Relaxed structures from a DFT study of AlBr adsorbed on W(110)

They can include metastable forms and reference structures, such as a clean host or a free molecule. Learned potentials proposed many of the starting structures, and made any amorphous part.

A slab (AlBrW64), relaxed in rev-vdW-DF2 with the first 32 atoms held:
66
Lattice="10.9878 0 0 -3.6626 10.3594 0 0 0 25" pbc="T T F"
W 0 0 6
W 2.747 0 6
W 5.494 0 6
W 8.241 0 6
W -0.916 2.59 6
W 1.831 2.59 6
W 4.578 2.59 6
W 7.325 2.59 6
W -1.831 5.18 6
W 0.916 5.18 6
W 3.663 5.18 6
W 6.41 5.18 6
W -2.747 7.769 6
W 0 7.769 6
W 2.747 7.769 6
W 5.494 7.769 6
W 0.916 1.295 8.243
W 3.663 1.295 8.243
W 6.41 1.295 8.243
W 9.156 1.295 8.243
W 0 3.885 8.243
W 2.747 3.885 8.243
W 5.494 3.885 8.243
W 8.241 3.885 8.243
W -0.916 6.475 8.243
W 1.831 6.475 8.243
W 4.578 6.475 8.243
W 7.325 6.475 8.243
W -1.831 9.064 8.243
W 0.916 9.064 8.243
W 3.663 9.064 8.243
W 6.41 9.064 8.243
W 2.738 0.006 10.496
W 5.488 0.001 10.489
W -0.915 2.59 10.486
W 1.836 2.59 10.49
W 4.578 2.59 10.491
W 7.321 2.589 10.49
W -1.832 5.184 10.49
W 0.924 5.191 10.466
W 3.669 5.179 10.489
W 6.419 5.173 10.496
W -2.747 7.769 10.491
W -0.002 7.775 10.489
W 2.747 7.769 10.488
W 5.497 7.764 10.489
W 4.571 10.348 10.466
W -3.661 10.355 10.49
W 9.123 1.248 12.646
W 0.034 3.932 12.646
W 1.827 6.468 12.64
W 3.667 9.07 12.64
W 0.893 1.311 12.714
W 3.652 1.294 12.66
W 6.397 1.304 12.662
W 2.76 3.876 12.662
W 5.505 3.886 12.66
W 8.265 3.868 12.713
W -0.928 6.484 12.662
W 4.579 6.475 12.657
W 7.328 6.464 12.66
W -1.833 9.075 12.66
W 0.916 9.064 12.657
W 6.423 9.055 12.662
Al -0.916 2.591 14.7
Br 10.068 2.591 16.966

A slab (AlBrW64), relaxed in rev-vdW-DF2 with the first 32 atoms held:
66
Lattice="10.9878 0 0 -3.6626 10.3594 0 0 0 25" pbc="T T F"
W 0 0 6
W 2.747 0 6
W 5.494 0 6
W 8.241 0 6
W -0.916 2.59 6
W 1.831 2.59 6
W 4.578 2.59 6
W 7.325 2.59 6
W -1.831 5.18 6
W 0.916 5.18 6
W 3.663 5.18 6
W 6.41 5.18 6
W -2.747 7.769 6
W 0 7.769 6
W 2.747 7.769 6
W 5.494 7.769 6
W 0.916 1.295 8.243
W 3.663 1.295 8.243
W 6.41 1.295 8.243
W 9.156 1.295 8.243
W 0 3.885 8.243
W 2.747 3.885 8.243
W 5.494 3.885 8.243
W 8.241 3.885 8.243
W -0.916 6.475 8.243
W 1.831 6.475 8.243
W 4.578 6.475 8.243
W 7.325 6.475 8.243
W -1.831 9.064 8.243
W 0.916 9.064 8.243
W 3.663 9.064 8.243
W 6.41 9.064 8.243
W 5.489 0.006 10.492
W -0.91 2.585 10.493
W 1.837 2.587 10.491
W 4.579 2.603 10.479
W 7.327 2.587 10.493
W 0.914 5.172 10.48
W 3.655 5.185 10.491
W 6.404 5.181 10.491
W 9.15 5.167 10.469
W 0.003 7.781 10.497
W 2.745 7.776 10.49
W 5.496 7.77 10.485
W 8.235 7.761 10.481
W -3.655 10.354 10.493
W -0.916 10.356 10.498
W 4.582 10.358 10.486
W 6.423 1.306 12.644
W 8.239 3.888 12.648
W -0.974 6.432 12.644
W 0.879 1.321 12.657
W 3.656 1.326 12.671
W 9.16 1.295 12.664
W 0.014 3.884 12.661
W 2.745 3.891 12.657
W 5.495 3.885 12.655
W 1.859 6.486 12.695
W 4.587 6.48 12.66
W 7.299 6.477 12.661
W -1.85 9.05 12.7
W 0.98 9.065 12.69
W 3.678 9.076 12.65
W 6.422 9.069 12.656
Al 0.256 7.231 14.764
Br -0.408 10.058 14.852

A slab (AlBrW64), relaxed in rev-vdW-DF2 with the first 32 atoms held:
66
Lattice="10.9878 0 0 -3.6626 10.3594 0 0 0 25" pbc="T T F"
W 0 0 6
W 2.747 0 6
W 5.494 0 6
W 8.241 0 6
W -0.916 2.59 6
W 1.831 2.59 6
W 4.578 2.59 6
W 7.325 2.59 6
W -1.831 5.18 6
W 0.916 5.18 6
W 3.663 5.18 6
W 6.41 5.18 6
W -2.747 7.769 6
W 0 7.769 6
W 2.747 7.769 6
W 5.494 7.769 6
W 0.916 1.295 8.243
W 3.663 1.295 8.243
W 6.41 1.295 8.243
W 9.156 1.295 8.243
W 0 3.885 8.243
W 2.747 3.885 8.243
W 5.494 3.885 8.243
W 8.241 3.885 8.243
W -0.916 6.475 8.243
W 1.831 6.475 8.243
W 4.578 6.475 8.243
W 7.325 6.475 8.243
W -1.831 9.064 8.243
W 0.916 9.064 8.243
W 3.663 9.064 8.243
W 6.41 9.064 8.243
W 0.006 0.008 10.48
W 2.744 0 10.484
W -0.909 2.602 10.469
W 1.836 2.588 10.49
W 4.586 2.584 10.49
W 7.328 2.597 10.479
W 0.914 5.182 10.492
W 3.662 5.166 10.477
W 6.404 5.183 10.491
W 9.151 5.184 10.493
W -0.003 7.771 10.485
W 2.753 7.764 10.493
W 5.494 7.773 10.498
W 8.233 7.775 10.493
W 4.575 10.347 10.497
W 1.833 10.353 10.489
W 9.214 1.337 12.645
W 0.002 3.881 12.647
W 1.818 6.464 12.643
W 0.9 9.053 12.649
W 0.941 1.292 12.659
W 3.654 1.289 12.659
W 6.382 1.284 12.693
W 2.747 3.885 12.653
W 5.495 3.879 12.655
W 8.227 3.885 12.66
W 4.585 6.444 12.672
W 7.364 6.448 12.657
W -0.918 6.475 12.663
W -1.843 9.06 12.655
W 3.6 9.065 12.691
W 6.43 9.081 12.701
Al 7.982 0.551 14.766
Br 4.991 8.051 14.843

A slab (AlBrW64), relaxed in rev-vdW-DF2 with the first 32 atoms held:
66
Lattice="10.9878 0 0 -3.6626 10.3594 0 0 0 25" pbc="T T F"
W 0 0 6
W 2.747 0 6
W 5.494 0 6
W 8.241 0 6
W -0.916 2.59 6
W 1.831 2.59 6
W 4.578 2.59 6
W 7.325 2.59 6
W -1.831 5.18 6
W 0.916 5.18 6
W 3.663 5.18 6
W 6.41 5.18 6
W -2.747 7.769 6
W 0 7.769 6
W 2.747 7.769 6
W 5.494 7.769 6
W 0.916 1.295 8.243
W 3.663 1.295 8.243
W 6.41 1.295 8.243
W 9.156 1.295 8.243
W 0 3.885 8.243
W 2.747 3.885 8.243
W 5.494 3.885 8.243
W 8.241 3.885 8.243
W -0.916 6.475 8.243
W 1.831 6.475 8.243
W 4.578 6.475 8.243
W 7.325 6.475 8.243
W -1.831 9.064 8.243
W 0.916 9.064 8.243
W 3.663 9.064 8.243
W 6.41 9.064 8.243
W 5.497 0 10.492
W 8.254 0.013 10.46
W -0.915 2.589 10.49
W 1.835 2.582 10.487
W 4.577 2.59 10.49
W 7.32 2.595 10.492
W 0.907 5.163 10.46
W 3.665 5.177 10.492
W 6.397 5.189 10.501
W 9.15 5.183 10.492
W -2.747 7.771 10.49
W 0.001 7.766 10.492
W 2.739 7.775 10.488
W 5.497 7.768 10.492
W -0.902 10.35 10.499
W -3.654 10.358 10.487
W 9.158 1.296 12.643
W -0.001 3.882 12.643
W 1.786 6.402 12.622
W 3.716 9.132 12.622
W 0.919 1.293 12.658
W 3.664 1.302 12.655
W 6.412 1.319 12.656
W 2.757 3.862 12.659
W 5.491 3.901 12.667
W 8.242 3.884 12.666
W -0.938 6.464 12.656
W 4.562 6.486 12.73
W 7.309 6.471 12.667
W -1.838 9.06 12.655
W 6.434 9.062 12.659
W 0.923 9.059 12.756
Al 2.7 7.803 14.627
Br 0.833 9.122 15.537

A slab (AlBrW64), relaxed in rev-vdW-DF2 with the first 32 atoms held:
66
Lattice="10.9878 0 0 -3.6626 10.3594 0 0 0 25" pbc="T T F"
W 0 0 6
W 2.747 0 6
W 5.494 0 6
W 8.241 0 6
W -0.916 2.59 6
W 1.831 2.59 6
W 4.578 2.59 6
W 7.325 2.59 6
W -1.831 5.18 6
W 0.916 5.18 6
W 3.663 5.18 6
W 6.41 5.18 6
W -2.747 7.769 6
W 0 7.769 6
W 2.747 7.769 6
W 5.494 7.769 6
W 0.916 1.295 8.243
W 3.663 1.295 8.243
W 6.41 1.295 8.243
W 9.156 1.295 8.243
W 0 3.885 8.243
W 2.747 3.885 8.243
W 5.494 3.885 8.243
W 8.241 3.885 8.243
W -0.916 6.475 8.243
W 1.831 6.475 8.243
W 4.578 6.475 8.243
W 7.325 6.475 8.243
W -1.831 9.064 8.243
W 0.916 9.064 8.243
W 3.663 9.064 8.243
W 6.41 9.064 8.243
W 2.739 0 10.487
W 8.234 0.005 10.493
W 10.98 0.004 10.487
W 1.832 2.59 10.486
W 4.585 2.584 10.495
W 7.319 2.588 10.484
W 10.07 2.592 10.493
W -1.823 5.193 10.468
W 0.922 5.176 10.491
W 3.671 5.173 10.492
W 6.411 5.186 10.488
W 0.002 7.772 10.493
W 2.751 7.764 10.49
W 5.491 7.774 10.487
W 8.236 7.775 10.491
W 1.826 10.353 10.485
W 3.63 1.288 12.647
W -0.92 6.474 12.648
W 0.897 9.038 12.635
W 6.365 1.246 12.7
W 0.91 1.298 12.657
W 9.165 1.32 12.669
W 0.025 3.886 12.663
W 2.76 3.882 12.667
W 5.497 3.888 12.693
W 8.282 3.92 12.668
W 1.83 6.462 12.661
W 4.58 6.465 12.661
W 7.313 6.488 12.652
W 3.672 9.032 12.652
W -1.844 9.065 12.658
W 6.402 9.082 12.66
Al 7.293 2.853 14.727
Br 6.472 0.717 15.468
